Relaxed crystal structures

Sr3SnI8 (R-3m), relaxed in r2SCAN+rVV10:
{"group": "R-3m", "cell": {"a": 4.679, "c": 83.749}, "sites": [["Sr", "3a", 0, 0, 0], ["Sr", "6c", 0, 0, 0.0842], ["Sn", "3b", 0, 0, 0.5], ["I", "6c", 0, 0, 0.1875], ["I", "6c", 0, 0, 0.2711], ["I", "6c", 0, 0, 0.3553], ["I", "6c", 0, 0, 0.4395]]}

SrAg2I4 (I422), relaxed in r2SCAN+rVV10:
{"group": "I422", "cell": {"a": 8.088, "c": 7.407}, "sites": [["Sr", "2a", 0, 0, 0], ["Ag", "4c", 0, 0.5, 0], ["I", "8j", 0.1894, 0.6894, 0.25]]}

SrPbI4 (Pmc21), relaxed in r2SCAN+rVV10:
{"group": "Pmc2_1", "cell": {"a": 5.069, "b": 10.28, "c": 8.743}, "sites": [["Sr", "2a", 0, 0.8589, 0.245], ["Pb", "2b", 0.5, 0.655, 0.7786], ["I", "2a", 0, 0.1737, 0.1367], ["I", "2b", 0.5, 0.3293, 0.8486], ["I", "2a", 0, 0.5963, 0.0066], ["I", "2b", 0.5, 0.919, 0.9733]]}

SrPbI4 (P2/c), relaxed in r2SCAN+rVV10:
{"group": "P2/c", "cell": {"a": 7.907, "b": 8.061, "c": 8.125, "beta": 101.9}, "sites": [["Sr", "2e", 0, 0.7646, 0.25], ["Pb", "2f", 0.5, 0.3288, 0.25], ["I", "4g", 0.2282, 0.4337, 0.4777], ["I", "4g", 0.247, 0.054, 0.082]]}

SrPb2I6 (P321), relaxed in r2SCAN+rVV10:
{"group": "P321", "cell": {"a": 8.576, "c": 5.406}, "sites": [["Sr", "1b", 0, 0, 0.5], ["Pb", "2d", "1/3", "2/3", 0.1413], ["I", "3e", 0.2622, 0, 0], ["I", "3f", 0.6012, 0, 0.5]]}

Cs2SrI4 (I4/mmm), relaxed in r2SCAN+rVV10:
{"group": "I4/mmm", "cell": {"a": 5.944, "c": 17.597}, "sites": [["Sr", "2a", 0, 0, 0], ["Cs", "4e", 0, 0, 0.2585], ["I", "8g", 0, 0.5, 0.1118]]}

SrPbI4 (Pmc21), relaxed in r2SCAN+rVV10:
{"group": "Pmc2_1", "cell": {"a": 4.781, "b": 8.395, "c": 12.324}, "sites": [["Sr", "2a", 0, 0.8802, 0.171], ["Pb", "2b", 0.5, 0.6229, 0.8319], ["I", "2a", 0, 0.1183, 0.3941], ["I", "2b", 0.5, 0.3791, 0.6052], ["I", "2a", 0, 0.628, 0.3811], ["I", "2b", 0.5, 0.8629, 0.6188]]}
